Relaxed structures from a DFT study of one Cs atom on free-standing pristine hexagonal bilayer SiO2

They can include metastable forms and reference structures, such as a clean host or a free molecule. Learned potentials proposed many of the starting structures, and made any amorphous part.

A slab (CsO56Si28, net moment 1 μB), relaxed in r2SCAN+rVV10:
85
Lattice="13.1546 4.5569 0 -10.5236 9.1137 0 0 0 18" pbc="T T F"
O -1.33 2.302 5.868
O 1.303 2.258 5.868
O 3.934 2.302 5.876
O -5.238 4.557 5.883
O 0.024 4.559 5.876
O 5.287 4.558 5.884
O 10.546 4.557 5.868
O -6.589 6.813 5.877
O -1.329 6.814 5.884
O 3.933 6.813 5.884
O 9.193 6.815 5.876
O -3.959 6.857 5.884
O 1.302 6.857 5.883
O 6.563 6.857 5.884
O -7.867 9.114 5.868
O -2.607 9.113 5.884
O 2.655 9.112 5.877
O -3.96 11.37 5.883
O -1.331 11.414 5.876
O 1.3 11.369 5.868
O 3.933 11.413 5.868
Si 2.63 1.519 6.401
Si -0.001 3.038 6.401
Si 5.261 3.039 6.418
Si -5.262 6.076 6.418
Si -0.001 6.077 6.418
Si 5.261 6.076 6.422
Si 10.522 6.077 6.401
Si -7.894 7.595 6.401
Si -2.632 7.595 6.421
Si 2.63 7.594 6.418
Si 7.89 7.595 6.418
Si -2.633 10.632 6.418
Si 2.629 10.633 6.401
Si -0.002 12.152 6.401
O 2.622 1.513 8.02
O 0 3.029 8.02
O 5.254 3.033 8.032
O -5.27 6.079 8.032
O 0.001 6.068 8.032
O 5.261 6.076 8.035
O 10.531 6.073 8.02
O -7.903 7.598 8.02
O -2.632 7.594 8.035
O 2.629 7.603 8.032
O 7.899 7.592 8.032
O -2.626 10.638 8.031
O 2.628 10.643 8.02
O 0.006 12.158 8.019
Si 2.636 1.52 9.62
Si 0.002 3.044 9.62
Si 5.262 3.039 9.64
Si -5.261 6.075 9.64
Si -0.001 6.078 9.64
Si 5.261 6.076 9.644
Si 10.519 6.081 9.62
Si -7.89 7.589 9.62
Si -2.632 7.595 9.643
Si 2.63 7.593 9.64
Si 7.89 7.595 9.64
Si -2.634 10.632 9.639
Si 2.627 10.627 9.62
Si -0.008 12.151 9.62
O -1.297 2.249 10.195
O 1.298 2.245 10.195
O 3.942 2.272 10.183
O 6.575 2.277 10.186
O -5.262 4.557 10.186
O 0.006 4.551 10.183
O 5.252 4.555 10.188
O 10.559 4.559 10.194
O -6.587 6.833 10.183
O -3.955 6.845 10.187
O -1.321 6.824 10.188
O 1.314 6.837 10.186
O 3.949 6.844 10.188
O 6.582 6.828 10.187
O 9.215 6.836 10.183
O -7.929 9.111 10.195
O -2.62 9.115 10.187
O 2.625 9.12 10.183
O -1.315 11.402 10.183
O 1.329 11.424 10.195
O 3.924 11.423 10.195
Cs -0.001 0 12.132

A slab (CsO56Si28, net moment 1 μB), relaxed in r2SCAN+rVV10:
85
Lattice="13.1546 4.5569 0 -10.5236 9.1137 0 0 0 18" pbc="T T F"
O 10.534 4.56 5.34
O -1.324 11.399 5.34
O 1.314 11.381 5.341
O -1.319 2.289 5.375
O 1.311 2.268 5.379
O 3.941 2.288 5.379
O -5.252 4.557 5.379
O 0.011 4.556 5.379
O 5.273 4.558 5.38
O -6.582 6.826 5.379
O -3.952 6.844 5.379
O -1.321 6.825 5.379
O 1.309 6.844 5.38
O 3.94 6.826 5.379
O 6.572 6.845 5.38
O 9.203 6.828 5.375
O -7.881 9.113 5.38
O -2.622 9.112 5.375
O 2.642 9.112 5.376
O -3.953 11.384 5.375
O 3.943 11.4 5.376
Si 2.632 1.518 5.917
Si 0.002 3.037 5.914
Si 5.261 3.039 5.914
Si -5.262 6.076 5.917
Si -0.001 6.075 5.917
Si 5.262 6.077 5.917
Si 10.524 6.073 5.898
Si -7.892 7.594 5.915
Si -2.631 7.594 5.914
Si 2.63 7.593 5.915
Si 7.892 7.595 5.914
Si -2.629 10.634 5.898
Si 2.629 10.633 5.9
Si 0 12.151 5.859
O 2.634 1.518 7.529
O -0.002 3.034 7.527
O 5.266 3.038 7.527
O 10.525 6.046 7.514
O -5.262 6.076 7.529
O -0.003 6.073 7.529
O 5.261 6.079 7.53
O -7.897 7.591 7.527
O -2.632 7.601 7.527
O 2.628 7.597 7.528
O 7.898 7.593 7.527
O -2.606 10.649 7.514
O 2.604 10.646 7.515
O 0 12.152 7.478
Si 2.636 1.517 9.139
Si 0.004 3.034 9.136
Si 5.263 3.043 9.137
Si -5.262 6.076 9.139
Si -0.004 6.072 9.139
Si 5.261 6.081 9.14
Si 10.526 6.073 9.121
Si -7.895 7.592 9.137
Si -2.632 7.598 9.136
Si 2.626 7.593 9.137
Si 7.896 7.594 9.136
Si -2.63 10.636 9.121
Si 2.627 10.632 9.123
Si 0.001 12.151 9.072
O -1.312 2.261 9.673
O 1.32 2.278 9.68
O 3.955 2.274 9.68
O 6.59 2.29 9.673
O 10.524 4.542 9.675
O -5.241 4.555 9.679
O -0.009 4.551 9.68
O 5.26 4.561 9.681
O -6.588 6.818 9.679
O -1.32 6.833 9.68
O 1.313 6.831 9.68
O 3.946 6.844 9.68
O 6.578 6.84 9.681
O 9.209 6.819 9.673
O -3.955 6.854 9.679
O -7.889 9.11 9.681
O -2.617 9.123 9.673
O 2.614 9.118 9.673
O -1.305 11.402 9.675
O 1.302 11.398 9.676
O 3.932 11.399 9.674
Cs -0.099 12.212 12.66

A slab (CsO56Si28, net moment 1 μB), relaxed in r2SCAN+rVV10:
85
Lattice="13.1546 4.5569 0 -10.5236 9.1137 0 0 0 18" pbc="T T F"
O 3.946 2.312 6.817
O 0.005 4.574 6.817
O 5.297 4.561 6.845
O -6.568 6.82 6.817
O -3.946 6.84 6.844
O -1.321 6.835 6.844
O 3.931 6.803 6.846
O 9.177 6.82 6.817
O 6.555 6.865 6.845
O -2.628 9.111 6.844
O 2.657 9.096 6.817
O -1.336 11.392 6.816
O 1.289 2.248 6.885
O -1.318 2.269 6.882
O -5.243 4.557 6.852
O 10.562 4.552 6.885
O 1.305 6.851 6.852
O -7.902 9.12 6.883
O -3.958 11.375 6.852
O 1.323 11.395 6.882
O 3.931 11.429 6.884
Si 2.661 1.546 7.381
Si 5.27 3.049 7.389
Si -0.008 3.079 7.38
Si -5.249 6.073 7.388
Si -0.006 6.09 7.389
Si 5.261 6.076 7.391
Si 10.483 6.091 7.38
Si -7.856 7.58 7.38
Si -2.632 7.595 7.39
Si 2.634 7.581 7.389
Si 7.877 7.599 7.389
Si -2.642 10.622 7.388
Si 2.637 10.592 7.38
Si -0.033 12.126 7.38
Cs -0.002 0 9.001
O 2.657 1.542 9
O 5.235 3.029 9
O -0.009 3.072 9
O -5.284 6.092 9
O -0.005 6.05 9
O 5.262 6.076 9.001
O 10.488 6.089 9
O -7.861 7.584 9
O -2.631 7.595 9
O 2.634 7.62 9
O 7.912 7.579 9
O -2.608 10.643 9
O 2.637 10.598 9
O -0.027 12.127 9
Si 2.661 1.546 10.62
Si 5.27 3.049 10.612
Si -0.009 3.079 10.619
Si -5.248 6.073 10.612
Si -0.005 6.09 10.612
Si 5.261 6.076 10.61
Si 10.483 6.091 10.619
Si -7.855 7.58 10.62
Si -2.632 7.595 10.61
Si 2.634 7.581 10.612
Si 7.877 7.598 10.612
Si -2.642 10.622 10.611
Si 2.637 10.592 10.62
Si -0.033 12.125 10.619
O -1.31 2.255 11.117
O 1.297 2.262 11.116
O 6.576 2.279 11.149
O 10.544 4.551 11.116
O 1.316 6.833 11.149
O -7.919 9.12 11.117
O 7.889 9.114 11.149
O 1.332 11.411 11.117
O 3.94 11.412 11.117
O 3.955 2.296 11.184
O -0.014 4.575 11.183
O 5.276 4.561 11.156
O -6.556 6.839 11.183
O -3.934 6.82 11.155
O 3.941 6.82 11.156
O 6.565 6.848 11.156
O 9.187 6.837 11.184
O -1.31 6.854 11.156
O -2.651 9.11 11.155
O 2.638 9.096 11.184
O -1.326 11.373 11.183
